Relaxed structures from a DFT study of the etch step *AuCl2 + *Cl → AuCl3(g) (the Au is an adatom, and takes Cl from the terrace) on Au(111) with 5.2 Cl per nm² on its terrace

They can include metastable forms and reference structures, such as a clean host or a free molecule. Learned potentials proposed many of the starting structures, and made any amorphous part.

A slab (Au65Cl8), relaxed in r2SCAN+rVV10 with the first 32 atoms held:
73
Lattice="11.5975 0 0 -5.7987 10.0437 0 0 0 22.5" pbc="T T F"
Au 0 1.674 6
Au 2.899 1.674 6
Au 5.799 1.674 6
Au 8.698 1.674 6
Au -1.45 4.185 6
Au 1.45 4.185 6
Au 4.349 4.185 6
Au 7.248 4.185 6
Au -2.899 6.696 6
Au 0 6.696 6
Au 2.899 6.696 6
Au 5.799 6.696 6
Au -4.349 9.207 6
Au -1.45 9.207 6
Au 1.45 9.207 6
Au 4.349 9.207 6
Au 1.45 0.837 8.367
Au 4.349 0.837 8.367
Au 7.248 0.837 8.367
Au 10.148 0.837 8.367
Au 0 3.348 8.367
Au 2.899 3.348 8.367
Au 5.799 3.348 8.367
Au 8.698 3.348 8.367
Au -1.45 5.859 8.367
Au 1.45 5.859 8.367
Au 4.349 5.859 8.367
Au 7.248 5.859 8.367
Au -2.899 8.37 8.367
Au 0 8.37 8.367
Au 2.899 8.37 8.367
Au 5.799 8.37 8.367
Au 2.895 0.019 10.713
Au 8.705 0.016 10.74
Au -1.425 2.495 10.724
Au 1.473 2.529 10.696
Au 7.253 2.511 10.727
Au -2.893 5.014 10.712
Au -0.011 5.018 10.723
Au 2.917 5.046 10.713
Au 5.798 5.012 10.726
Au -4.338 7.537 10.708
Au -1.439 7.524 10.72
Au 4.357 7.522 10.729
Au 1.467 7.562 10.748
Au 0.002 10.037 10.724
Au 4.361 2.491 10.782
Au 5.803 10.024 10.76
Au -0.002 1.716 13.036
Au 7.257 4.084 13.04
Au 1.476 4.2 13.021
Au -2.811 6.672 13.03
Au 5.751 6.746 13.028
Au -1.377 9.25 13.012
Au 8.71 1.62 13.074
Au 2.939 1.692 13.11
Au 5.753 1.728 13.134
Au -1.367 4.245 13.086
Au 4.359 4.217 13.092
Au 0.035 6.715 13.087
Au 2.903 6.68 13.121
Au -4.371 9.198 13.081
Au 1.49 9.153 13.108
Au 4.395 9.266 13.104
Cl 7.158 5.759 14.964
Cl 1.366 1.826 15.141
Cl 9.43 2.95 15.113
Cl -2.753 8.807 15.06
Cl 6.553 0.447 15.152
Cl 3.969 8.167 15.256
Au 2.07 5.285 15.547
Cl 4.081 4.187 15.656
Cl 0.085 6.422 15.656

A slab (Au65Cl8), relaxed in r2SCAN+rVV10 with the first 32 atoms held:
73
Lattice="11.5975 0 0 -5.7987 10.0437 0 0 0 22.5" pbc="T T F"
Au 0 1.674 6
Au 2.899 1.674 6
Au 5.799 1.674 6
Au 8.698 1.674 6
Au -1.45 4.185 6
Au 1.45 4.185 6
Au 4.349 4.185 6
Au 7.248 4.185 6
Au -2.899 6.696 6
Au 0 6.696 6
Au 2.899 6.696 6
Au 5.799 6.696 6
Au -4.349 9.207 6
Au -1.45 9.207 6
Au 1.45 9.207 6
Au 4.349 9.207 6
Au 1.45 0.837 8.367
Au 4.349 0.837 8.367
Au 7.248 0.837 8.367
Au 10.148 0.837 8.367
Au 0 3.348 8.367
Au 2.899 3.348 8.367
Au 5.799 3.348 8.367
Au 8.698 3.348 8.367
Au -1.45 5.859 8.367
Au 1.45 5.859 8.367
Au 4.349 5.859 8.367
Au 7.248 5.859 8.367
Au -2.899 8.37 8.367
Au 0 8.37 8.367
Au 2.899 8.37 8.367
Au 5.799 8.37 8.367
Au -0.003 0.006 10.746
Au 8.698 0.005 10.709
Au 1.487 2.489 10.733
Au 4.365 2.489 10.739
Au 7.247 2.532 10.719
Au 10.142 2.503 10.729
Au -2.86 5.008 10.73
Au 0.004 5.012 10.71
Au 2.908 5.019 10.694
Au 5.805 5.034 10.749
Au -4.326 7.506 10.712
Au 1.45 7.529 10.711
Au 4.363 7.529 10.708
Au -2.904 10.03 10.729
Au 0.011 10.034 10.736
Au -1.45 7.548 10.776
Au 1.479 4.168 13.04
Au 2.931 6.642 13.036
Au -4.264 9.202 13.028
Au 4.361 9.231 13.035
Au 0.044 1.594 13.089
Au 2.864 1.726 13.128
Au 5.749 1.701 13.062
Au 8.76 1.684 13.051
Au -1.403 4.18 13.084
Au 4.354 4.175 13.083
Au 7.242 4.165 13.054
Au 5.779 6.636 13.094
Au -2.844 6.712 13.09
Au 0.058 6.66 13.078
Au -1.412 9.135 13.133
Au 1.372 9.224 13.063
Cl 7.216 1.809 15.095
Cl 8.318 5.239 15.104
Cl 6.339 8.149 15.081
Cl 2.872 8.689 15.05
Cl 3.65 0.418 15.162
Cl -0.456 2.772 15.191
Au 2.152 5.367 15.522
Cl 0.126 6.444 15.639
Cl 4.178 4.311 15.663

A slab (Au65Cl8), relaxed in r2SCAN+rVV10 with the first 32 atoms held:
73
Lattice="11.5975 0 0 -5.7987 10.0437 0 0 0 22.5" pbc="T T F"
Au 0 1.674 6
Au 2.899 1.674 6
Au 5.799 1.674 6
Au 8.698 1.674 6
Au -1.45 4.185 6
Au 1.45 4.185 6
Au 4.349 4.185 6
Au 7.248 4.185 6
Au -2.899 6.696 6
Au 0 6.696 6
Au 2.899 6.696 6
Au 5.799 6.696 6
Au -4.349 9.207 6
Au -1.45 9.207 6
Au 1.45 9.207 6
Au 4.349 9.207 6
Au 1.45 0.837 8.367
Au 4.349 0.837 8.367
Au 7.248 0.837 8.367
Au 10.148 0.837 8.367
Au 0 3.348 8.367
Au 2.899 3.348 8.367
Au 5.799 3.348 8.367
Au 8.698 3.348 8.367
Au -1.45 5.859 8.367
Au 1.45 5.859 8.367
Au 4.349 5.859 8.367
Au 7.248 5.859 8.367
Au -2.899 8.37 8.367
Au 0 8.37 8.367
Au 2.899 8.37 8.367
Au 5.799 8.37 8.367
Au 11.586 0.017 10.746
Au 1.478 2.495 10.733
Au 4.352 2.497 10.735
Au 7.243 2.524 10.715
Au 10.138 2.502 10.721
Au -2.877 5.018 10.728
Au -0.009 5.022 10.701
Au 2.897 5.039 10.701
Au 5.789 5.025 10.719
Au -4.348 7.53 10.708
Au 1.438 7.529 10.716
Au 4.356 7.535 10.739
Au -2.906 10.034 10.73
Au 0.015 10.039 10.737
Au 2.913 10.035 10.732
Au -1.459 7.556 10.776
Au 8.738 1.668 13.047
Au 1.435 4.191 13.021
Au 7.223 4.159 13.022
Au -4.287 9.191 13.025
Au 0.015 1.664 13.072
Au 5.723 1.722 13.058
Au 2.827 1.751 13.135
Au -1.51 4.237 13.079
Au 4.333 4.212 13.077
Au -2.841 6.731 13.086
Au 0.025 6.678 13.079
Au 2.882 6.671 13.081
Au 5.698 6.732 13.079
Au -1.436 9.161 13.125
Au 4.337 9.244 13.101
Au 1.356 9.256 13.066
Cl 7.303 5.901 15.019
Cl 3.781 0.506 15.145
Cl 7.232 2.07 15.087
Cl -0.718 2.95 15.133
Cl 2.607 8.662 15.126
Cl 6.083 9.323 15.153
Au 1.947 5.353 15.529
Cl 3.971 4.288 15.649
Cl -0.084 6.436 15.648

A slab (Au65Cl8), relaxed in r2SCAN+rVV10 with the first 32 atoms held:
73
Lattice="11.5975 0 0 -5.7987 10.0437 0 0 0 25" pbc="T T F"
Au 0 1.674 6
Au 2.899 1.674 6
Au 5.799 1.674 6
Au 8.698 1.674 6
Au -1.45 4.185 6
Au 1.45 4.185 6
Au 4.349 4.185 6
Au 7.248 4.185 6
Au -2.899 6.696 6
Au 0 6.696 6
Au 2.899 6.696 6
Au 5.799 6.696 6
Au -4.349 9.207 6
Au -1.45 9.207 6
Au 1.45 9.207 6
Au 4.349 9.207 6
Au 1.45 0.837 8.367
Au 4.349 0.837 8.367
Au 7.248 0.837 8.367
Au 10.148 0.837 8.367
Au 0 3.348 8.367
Au 2.899 3.348 8.367
Au 5.799 3.348 8.367
Au 8.698 3.348 8.367
Au -1.45 5.859 8.367
Au 1.45 5.859 8.367
Au 4.349 5.859 8.367
Au 7.248 5.859 8.367
Au -2.899 8.37 8.367
Au 0 8.37 8.367
Au 2.899 8.37 8.367
Au 5.799 8.37 8.367
Au 2.895 0.02 10.712
Au 8.705 0.015 10.739
Au -1.428 2.495 10.721
Au 1.472 2.531 10.694
Au 7.25 2.51 10.726
Au -2.896 5.016 10.71
Au -0.01 5.017 10.72
Au 2.916 5.047 10.708
Au 5.798 5.014 10.724
Au -4.339 7.54 10.707
Au -1.441 7.526 10.721
Au 4.358 7.523 10.726
Au 1.467 7.562 10.747
Au 0.001 10.037 10.725
Au 4.36 2.491 10.781
Au 5.801 10.028 10.758
Au -0.003 1.717 13.036
Au 7.259 4.082 13.037
Au 1.476 4.203 13.02
Au -2.81 6.675 13.025
Au 5.75 6.747 13.025
Au -1.377 9.249 13.011
Au 8.71 1.622 13.074
Au 2.936 1.694 13.11
Au 5.75 1.728 13.137
Au -1.369 4.244 13.085
Au 4.362 4.219 13.09
Au 0.035 6.714 13.087
Au 2.903 6.682 13.116
Au -4.371 9.201 13.08
Au 1.488 9.154 13.108
Au 4.394 9.267 13.1
Cl 7.169 5.767 14.955
Cl 1.364 1.84 15.142
Cl 9.43 2.955 15.117
Cl -2.757 8.829 15.06
Cl 6.55 0.45 15.153
Cl 3.978 8.175 15.257
Au 2.075 5.288 15.544
Cl 4.088 4.194 15.654
Cl 0.09 6.428 15.656

A slab (Au64Cl5), relaxed in r2SCAN+rVV10 with the first 32 atoms held:
69
Lattice="11.5975 0 0 -5.7987 10.0437 0 0 0 25" pbc="T T F"
Au 0 1.674 6
Au 2.899 1.674 6
Au 5.799 1.674 6
Au 8.698 1.674 6
Au -1.45 4.185 6
Au 1.45 4.185 6
Au 4.349 4.185 6
Au 7.248 4.185 6
Au -2.899 6.696 6
Au 0 6.696 6
Au 2.899 6.696 6
Au 5.799 6.696 6
Au -4.349 9.207 6
Au -1.45 9.207 6
Au 1.45 9.207 6
Au 4.349 9.207 6
Au 1.45 0.837 8.367
Au 4.349 0.837 8.367
Au 7.248 0.837 8.367
Au 10.148 0.837 8.367
Au 0 3.348 8.367
Au 2.899 3.348 8.367
Au 5.799 3.348 8.367
Au 8.698 3.348 8.367
Au -1.45 5.859 8.367
Au 1.45 5.859 8.367
Au 4.349 5.859 8.367
Au 7.248 5.859 8.367
Au -2.899 8.37 8.367
Au 0 8.37 8.367
Au 2.899 8.37 8.367
Au 5.799 8.37 8.367
Au 0.003 0.006 10.727
Au 5.798 0.003 10.729
Au 1.463 2.509 10.747
Au 4.349 2.494 10.718
Au 7.235 2.522 10.729
Au 10.14 2.503 10.723
Au -2.88 5.011 10.73
Au 0.003 5.014 10.696
Au 2.876 5.014 10.697
Au 5.8 5.032 10.711
Au 1.447 7.55 10.705
Au 4.355 7.527 10.7
Au 7.253 7.513 10.721
Au -2.903 10.04 10.738
Au 2.895 10.035 10.734
Au -1.467 7.542 10.76
Au 8.786 1.754 13.045
Au -1.454 4.248 13.037
Au -4.278 9.178 13.024
Au 0.015 1.52 13.07
Au 5.675 1.728 13.062
Au 2.833 1.759 13.109
Au 7.185 4.121 13.076
Au 4.308 4.209 13.086
Au 1.51 4.256 13.118
Au 0.028 6.648 13.095
Au 5.756 6.605 13.06
Au -2.848 6.734 13.113
Au 2.897 6.668 13.084
Au -1.388 9.145 13.115
Au 1.415 9.059 13.099
Au 4.205 9.205 13.063
Cl 7.29 0.911 14.974
Cl -0.117 3.138 15.048
Cl 5.701 8.433 15.015
Cl 8.012 5.348 15.147
Cl 3.436 0.352 15.153

A slab (Au65Cl8), relaxed in r2SCAN+rVV10 with the first 32 atoms held:
73
Lattice="11.5975 0 0 -5.7987 10.0437 0 0 0 25" pbc="T T F"
Au 0 1.674 6
Au 2.899 1.674 6
Au 5.799 1.674 6
Au 8.698 1.674 6
Au -1.45 4.185 6
Au 1.45 4.185 6
Au 4.349 4.185 6
Au 7.248 4.185 6
Au -2.899 6.696 6
Au 0 6.696 6
Au 2.899 6.696 6
Au 5.799 6.696 6
Au -4.349 9.207 6
Au -1.45 9.207 6
Au 1.45 9.207 6
Au 4.349 9.207 6
Au 1.45 0.837 8.367
Au 4.349 0.837 8.367
Au 7.248 0.837 8.367
Au 10.148 0.837 8.367
Au 0 3.348 8.367
Au 2.899 3.348 8.367
Au 5.799 3.348 8.367
Au 8.698 3.348 8.367
Au -1.45 5.859 8.367
Au 1.45 5.859 8.367
Au 4.349 5.859 8.367
Au 7.248 5.859 8.367
Au -2.899 8.37 8.367
Au 0 8.37 8.367
Au 2.899 8.37 8.367
Au 5.799 8.37 8.367
Au -1.44 2.506 10.714
Au 1.447 2.495 10.703
Au 4.367 2.511 10.726
Au 7.276 2.488 10.729
Au -0.001 5.034 10.729
Au 2.894 4.995 10.714
Au 5.811 5 10.707
Au -1.443 7.525 10.705
Au 1.465 7.512 10.723
Au 4.355 7.535 10.727
Au 7.248 7.526 10.722
Au -2.895 10.032 10.717
Au 2.88 10.022 10.732
Au 0.008 0.007 10.754
Au 8.692 5.012 10.765
Au -0.004 10.042 10.75
Au 2.925 1.617 13.045
Au 8.697 1.676 13.041
Au 4.356 4.082 13.048
Au 2.822 6.651 13.035
Au 5.922 6.691 13.041
Au 5.793 1.578 13.121
Au 0.076 1.725 13.113
Au -1.444 4.126 13.079
Au 1.482 4.163 13.1
Au 7.26 4.196 13.098
Au -2.852 6.602 13.079
Au -0.026 6.605 13.081
Au 4.348 9.042 13.074
Au -1.402 9.19 13.055
Au 1.508 9.224 13.097
Au -4.441 9.269 13.083
Cl 4.388 5.875 14.995
Cl -3.035 8.306 15.022
Cl 9.954 0.532 15.062
Cl 0.757 7.922 15.14
Cl 6.68 2.808 15.155
Cl 2.875 2.012 15.563
Au 0.842 3.124 15.557
Cl -1.164 4.296 15.589
Cl 0.657 2.78 17.882

A slab (Au65Cl8), relaxed in r2SCAN+rVV10 with the first 32 atoms held:
73
Lattice="11.5975 0 0 -5.7987 10.0437 0 0 0 25" pbc="T T F"
Au 0 1.674 6
Au 2.899 1.674 6
Au 5.799 1.674 6
Au 8.698 1.674 6
Au -1.45 4.185 6
Au 1.45 4.185 6
Au 4.349 4.185 6
Au 7.248 4.185 6
Au -2.899 6.696 6
Au 0 6.696 6
Au 2.899 6.696 6
Au 5.799 6.696 6
Au -4.349 9.207 6
Au -1.45 9.207 6
Au 1.45 9.207 6
Au 4.349 9.207 6
Au 1.45 0.837 8.367
Au 4.349 0.837 8.367
Au 7.248 0.837 8.367
Au 10.148 0.837 8.367
Au 0 3.348 8.367
Au 2.899 3.348 8.367
Au 5.799 3.348 8.367
Au 8.698 3.348 8.367
Au -1.45 5.859 8.367
Au 1.45 5.859 8.367
Au 4.349 5.859 8.367
Au 7.248 5.859 8.367
Au -2.899 8.37 8.367
Au 0 8.37 8.367
Au 2.899 8.37 8.367
Au 5.799 8.37 8.367
Au 1.433 2.507 10.691
Au 4.353 2.515 10.727
Au 10.136 2.502 10.712
Au -0.01 5.023 10.712
Au 2.881 5.012 10.73
Au 5.788 5.021 10.695
Au 8.68 5.035 10.747
Au -1.449 7.521 10.739
Au 1.444 7.533 10.713
Au 7.225 7.528 10.715
Au -2.914 10.038 10.717
Au -0.016 10.042 10.701
Au 2.895 10.042 10.712
Au -0.002 0.006 10.759
Au 7.257 2.504 10.751
Au 4.327 7.535 10.775
Au 2.872 1.652 13.043
Au -1.483 4.165 13.047
Au -1.484 9.222 13.026
Au 1.453 9.172 13.009
Au 0.007 1.715 13.098
Au 5.738 1.737 13.089
Au 8.605 1.697 13.098
Au 7.225 4.149 13.09
Au 1.415 4.159 13.08
Au 4.259 4.169 13.077
Au -2.943 6.607 13.088
Au -0.101 6.723 13.084
Au 2.909 6.661 13.104
Au 5.784 6.706 13.062
Au 4.308 9.128 13.116
Au -4.466 9.258 13.096
Cl 5.916 0.107 15.065
Cl 9.702 0.553 15.122
Cl 5.753 4.991 15.107
Cl 1.419 6.589 15.141
Cl -3.326 8.134 15.079
Au 0.655 3.041 15.529
Cl 2.679 1.912 15.562
Cl -1.371 4.19 15.553
Cl 0.617 3.015 17.883

A slab (Au65Cl8), relaxed in r2SCAN+rVV10 with the first 32 atoms held:
73
Lattice="11.5975 0 0 -5.7987 10.0437 0 0 0 25" pbc="T T F"
Au 0 1.674 6
Au 2.899 1.674 6
Au 5.799 1.674 6
Au 8.698 1.674 6
Au -1.45 4.185 6
Au 1.45 4.185 6
Au 4.349 4.185 6
Au 7.248 4.185 6
Au -2.899 6.696 6
Au 0 6.696 6
Au 2.899 6.696 6
Au 5.799 6.696 6
Au -4.349 9.207 6
Au -1.45 9.207 6
Au 1.45 9.207 6
Au 4.349 9.207 6
Au 1.45 0.837 8.367
Au 4.349 0.837 8.367
Au 7.248 0.837 8.367
Au 10.148 0.837 8.367
Au 0 3.348 8.367
Au 2.899 3.348 8.367
Au 5.799 3.348 8.367
Au 8.698 3.348 8.367
Au -1.45 5.859 8.367
Au 1.45 5.859 8.367
Au 4.349 5.859 8.367
Au 7.248 5.859 8.367
Au -2.899 8.37 8.367
Au 0 8.37 8.367
Au 2.899 8.37 8.367
Au 5.799 8.37 8.367
Au 0.007 0.014 10.712
Au 5.799 0.019 10.722
Au -1.428 2.505 10.743
Au 1.446 2.538 10.723
Au 4.334 2.511 10.727
Au 7.273 2.516 10.726
Au -0.004 5.03 10.692
Au 2.915 5.02 10.723
Au 5.798 5.029 10.713
Au 8.688 5.035 10.734
Au -4.341 7.544 10.697
Au -1.429 7.533 10.74
Au 1.453 7.534 10.713
Au 4.353 7.557 10.749
Au -2.882 10.039 10.749
Au 2.882 10.039 10.733
Au 5.793 1.621 13.035
Au -4.377 9.262 13.044
Au -0.024 1.724 13.07
Au 2.96 1.761 13.081
Au 8.623 1.762 13.081
Au -1.441 4.212 13.056
Au 1.422 4.247 13.088
Au 4.262 4.274 13.08
Au 7.319 4.29 13.071
Au -2.837 6.74 13.082
Au 0 6.686 13.104
Au 2.888 6.749 13.073
Au 5.78 6.678 13.052
Au -1.548 9.249 13.113
Au 1.49 9.225 13.053
Au 4.388 9.177 13.093
Cl 5.821 3.392 15
Cl 9.445 0.491 15.11
Cl 1.528 1.74 15.145
Cl 7.207 7.526 15.088
Cl -0.057 9.037 15.129
Au 0.721 5.441 15.541
Cl -1.356 4.404 15.578
Cl 2.802 6.474 15.583
Cl 0.725 5.432 17.898
